Relaxed surfaces of Ca3Al2P4 (C2/c)

Miller indices refer to the conventional cell with roughly a = 12.7 Å, b = 9.8 Å, c = 6.5 Å, beta = 90.4°. A slab's termination, or an adsorbate's site, needn't be the most stable one. Unless it was free, the lattice is the bulk crystal's, which may come from another functional.

A (10-1) slab (16 Al, 24 Ca and 32 P atoms), relaxed in r2SCAN:
72
Lattice="9.8205 0 0 0 14.1478 0 0 0 25.2345" pbc="T T F"
P 8.155 5.93 7.877
P 6.576 13.004 7.877
Ca 1.221 5.643 7.95
P 4.075 5.56 7.956
P 0.835 12.634 7.956
Ca 3.689 12.717 7.95
Ca 8.765 0.832 8.136
Ca 5.966 7.905 8.136
Al 6.211 4.756 8.228
Al 8.52 11.83 8.228
P 0.803 2.921 8.318
P 4.108 9.995 8.318
Ca 3.61 2.876 9.079
Ca 1.3 9.95 9.079
P 6.588 2.72 9.189
Al 8.698 3.957 9.179
P 8.143 9.794 9.189
Al 6.033 11.031 9.179
Al 3.726 5.999 10.301
Al 1.185 13.072 10.301
P 3.209 0.24 10.493
P 1.701 7.313 10.493
Ca 6.182 0.144 10.587
Ca 8.549 7.218 10.587
P 5.782 6.93 10.925
P 8.949 14.004 10.925
Ca 0.889 2.199 11.089
Ca 4.021 9.273 11.089
P 9.004 4.493 11.457
P 5.727 11.567 11.457
P 3.23 4.143 11.765
P 1.68 11.217 11.765
Ca 6.218 4.193 11.891
Ca 8.513 11.267 11.891
Al 1.237 5.471 12.007
Al 3.673 12.545 12.007
Al 8.584 0.35 13.228
Al 6.147 7.424 13.228
Ca 3.603 1.628 13.344
Ca 1.308 8.702 13.344
P 6.59 1.678 13.469
P 8.14 8.752 13.469
P 0.817 1.328 13.778
P 4.093 8.402 13.778
Ca 8.931 3.622 14.146
Ca 5.8 10.696 14.146
P 0.872 5.965 14.309
P 4.038 13.039 14.309
Ca 3.639 5.677 14.647
Ca 1.272 12.751 14.647
P 6.611 5.582 14.741
P 8.119 12.656 14.741
Al 8.636 6.897 14.933
Al 6.095 13.971 14.933
P 3.233 3.101 16.045
P 1.678 10.175 16.045
Al 1.123 1.864 16.055
Al 3.788 8.938 16.055
Ca 6.211 2.945 16.155
Ca 8.52 10.019 16.155
P 9.018 2.901 16.916
P 5.713 9.975 16.916
Al 3.61 1.065 17.007
Al 1.3 8.139 17.007
Ca 1.056 4.99 17.099
Ca 3.855 12.064 17.099
Ca 8.599 0.178 17.284
P 5.745 0.261 17.279
Ca 6.131 7.252 17.284
P 8.985 7.335 17.279
P 3.245 6.965 17.357
P 1.666 14.039 17.357

A (100) slab (8 Al, 12 Ca and 16 P atoms), relaxed in r2SCAN:
36
Lattice="6.4605 0 0 0 9.8205 0 0 0 27.6505" pbc="T T F"
Ca 4.767 8.861 7.798
P 3.486 6.609 8.916
P 0.17 3.294 8.959
Ca 3.276 3.618 9.107
Ca 0.224 6.106 9.253
P 3.667 0.87 9.409
P 0.451 8.923 9.395
Al 5.979 1.232 9.972
Al 2.666 8.626 10.056
Al 0.556 3.675 11.27
Al 3.842 6.154 11.262
P 2.822 4.093 11.863
P 6.05 5.755 11.955
Ca 3.129 1.274 12.271
Ca 6.305 8.571 12.29
P 6.339 1.647 12.355
P 3.083 8.157 12.372
Ca 4.874 3.912 13.83
Ca 1.672 5.908 13.82
P 3.464 1.663 15.278
P 0.208 8.174 15.295
Ca 0.242 1.25 15.36
Ca 3.418 8.547 15.379
P 0.497 4.065 15.695
P 3.725 5.728 15.788
Al 2.705 3.667 16.389
Al 5.991 6.146 16.381
Al 3.881 1.195 17.595
Al 0.568 8.588 17.679
P 2.88 8.95 18.242
P 6.096 0.897 18.256
Ca 6.323 3.714 18.398
Ca 3.271 6.202 18.543
P 3.061 3.212 18.735
P 6.377 6.526 18.691
Ca 1.78 0.96 19.853

A (001) slab (16 Al, 24 Ca and 32 P atoms), relaxed in r2SCAN with the first 34 atoms held:
72
Lattice="7.9997 0 0 3.9436 15.5057 0 0 0 27.9406" pbc="T T F"
Al 8.639 5.174 11.779
Al 10.611 12.927 11.779
P 2.021 0.504 11.941
P 3.993 8.256 11.941
P 7.102 3.384 12.204
Ca 5.358 5.773 12.175
P 9.074 11.137 12.204
Ca 7.33 13.526 12.175
Ca 4.508 1.899 12.536
P 2.764 4.287 12.507
Ca 6.48 9.651 12.536
P 4.736 12.04 12.507
P 7.845 7.168 12.769
P 9.817 14.921 12.769
Al 1.228 2.497 12.931
Al 3.2 10.25 12.931
Ca 2.505 6.941 13.97
Ca 4.477 14.694 13.97
Al 7.127 7.084 15.009
Al 9.098 14.836 15.009
P 0.969 1.821 15.172
P 2.941 9.574 15.172
Ca 6.898 3.757 15.405
P 5.013 6.036 15.434
Ca 8.87 11.509 15.405
P 6.985 13.788 15.434
P 4.819 1.609 15.737
P 6.791 9.362 15.737
Ca 2.934 3.888 15.766
Ca 4.906 11.641 15.766
P 8.863 5.823 15.999
P 10.835 13.576 15.999
Al 2.705 0.561 16.161
Al 4.677 8.314 16.161
Ca 2.728 7.071 7.594
P 2.967 9.59 8.478
P 1.004 1.949 8.569
P 4.945 6.04 9.042
Ca 6.94 3.65 9.091
Al 6.973 7.108 9.126
Ca 8.911 11.551 9.157
P 6.985 13.727 9.178
Al 8.973 14.802 9.249
P 8.896 5.884 9.395
P 6.805 9.372 9.419
Ca 4.898 11.71 9.376
P 4.818 1.576 9.492
Ca 2.892 3.723 9.542
P 10.89 13.59 9.489
Al 2.532 0.573 9.588
Al 4.582 8.454 9.7
Ca 7.499 0.707 10.627
Ca 9.404 8.524 10.739
Ca 7.276 0.643 17.202
Ca 9.28 8.324 17.31
Al 10.544 13.04 18.249
Al 8.63 5.362 18.34
Ca 7.417 13.52 18.4
P 1.968 0.437 18.533
P 7.112 3.358 18.484
P 3.957 8.265 18.465
P 9.084 11.144 18.492
Ca 5.378 5.826 18.582
Al 1.275 2.646 18.703
Ca 4.532 1.929 18.802
P 2.82 4.269 18.751
Ca 6.5 9.543 18.828
Al 3.237 10.376 18.804
P 4.752 12.132 18.936
P 7.718 7.169 19.376
P 9.778 14.9 19.446
Ca 4.275 14.546 20.359

A (20-1) slab (24 Al, 36 Ca and 48 P atoms), relaxed in r2SCAN with the first 50 atoms held:
108
Lattice="10.2555 0 0 -0.8515 17.2434 0 0 0 28.6144" pbc="T T F"
Al 6.052 6.498 11.733
Al 0.499 15.12 11.733
Ca 2.562 2.751 11.955
P 3.941 5.366 12.039
P 0.356 7.321 12.044
Ca 3.228 8.323 12.041
Ca 7.264 11.372 11.955
P 8.643 13.988 12.039
P 5.058 15.943 12.044
Ca 7.93 16.945 12.041
Ca 9.159 4.746 12.128
Ca 3.606 13.368 12.128
Al 5.718 1.088 12.35
Al 0.164 9.709 12.35
P 7.693 2.358 12.611
P 2.14 10.98 12.611
P 7.264 6.264 13.737
P 1.711 14.886 13.737
Al 9.24 7.534 13.998
Al 3.686 16.156 13.998
Ca 5.798 3.876 14.22
Ca 0.245 12.497 14.22
Ca 1.474 0.299 14.307
P 4.346 1.3 14.305
P 0.761 3.256 14.31
Ca 6.176 8.92 14.307
P 9.048 9.922 14.305
P 5.463 11.877 14.31
Ca 2.14 5.871 14.394
Ca 6.842 14.493 14.394
Al 8.905 2.124 14.616
Al 3.352 10.745 14.616
P 3.354 8.397 14.877
P 8.056 17.018 14.877
P -0.162 6.642 16.003
P 4.54 15.264 16.003
Al -0.161 4.293 16.264
Al 4.541 12.915 16.264
Ca 6.605 0.546 16.486
Ca 1.051 9.168 16.486
P 7.984 3.161 16.57
P 4.398 5.117 16.576
Ca 7.27 6.118 16.573
P 2.43 11.783 16.57
P 9.1 13.738 16.576
Ca 1.717 14.74 16.573
Ca 2.946 2.541 16.66
Ca 7.648 11.163 16.66
Al 4.207 7.505 16.882
Al 8.909 16.126 16.882
Ca 9.343 10.556 7.548
P 2.009 0.716 7.75
P 6.802 9.452 7.748
P 8.399 13.164 7.918
Ca -0.4 15.686 7.922
P 3.731 4.649 7.97
Ca 5.161 6.957 7.971
Al 6.674 11.691 8.335
Al 2.435 2.832 8.517
P 3.082 8.647 9.058
P 7.796 17.173 9.144
Al 0.427 1.07 9.52
Al 5.096 9.705 9.541
Ca 7.685 2.529 9.672
P 7.033 5.492 9.817
Ca 1.968 5.957 9.788
Ca 2.217 11.23 9.799
P 1.416 14.071 9.777
Ca 6.652 14.704 9.835
P 0.539 3.453 9.875
P 5.094 12.128 9.896
Ca 2.715 16.829 9.869
Al 4.891 4.345 10.016
Ca 8.286 8.073 10.097
Al 9.587 12.965 10.059
P 4.863 2.017 10.292
P 9.636 10.595 10.28
P 1.326 0.196 11.536
P 6.011 8.856 11.523
P 1.484 0.088 17.102
P 6.195 8.776 17.066
P 1.099 4.064 18.325
P 5.7 12.752 18.33
Ca 4.332 10.239 18.532
Al 7.704 13.99 18.549
Al 3.045 5.36 18.598
P 4.62 1.219 18.743
Ca 9.977 1.667 18.728
P 9.461 9.744 18.731
Ca 5.997 3.789 18.836
P 2.827 7.782 18.796
Ca 0.484 12.447 18.783
Ca 4.659 15.551 18.827
P 7.524 16.34 18.833
Ca 0.02 6.673 18.947
Al 7.41 8.444 19.04
Al 1.835 17.077 19.132
P 7.547 6.196 19.508
P 2.05 14.725 19.53
Al 3.046 2.497 20.088
Al 8.214 10.846 20.263
P 3.909 4.546 20.645
Ca 5.086 7.008 20.662
P 8.529 13.099 20.688
Ca -0.413 15.679 20.673
P 1.517 0.974 20.871
P 6.26 9.752 20.852
Ca 5.812 12.493 21.054
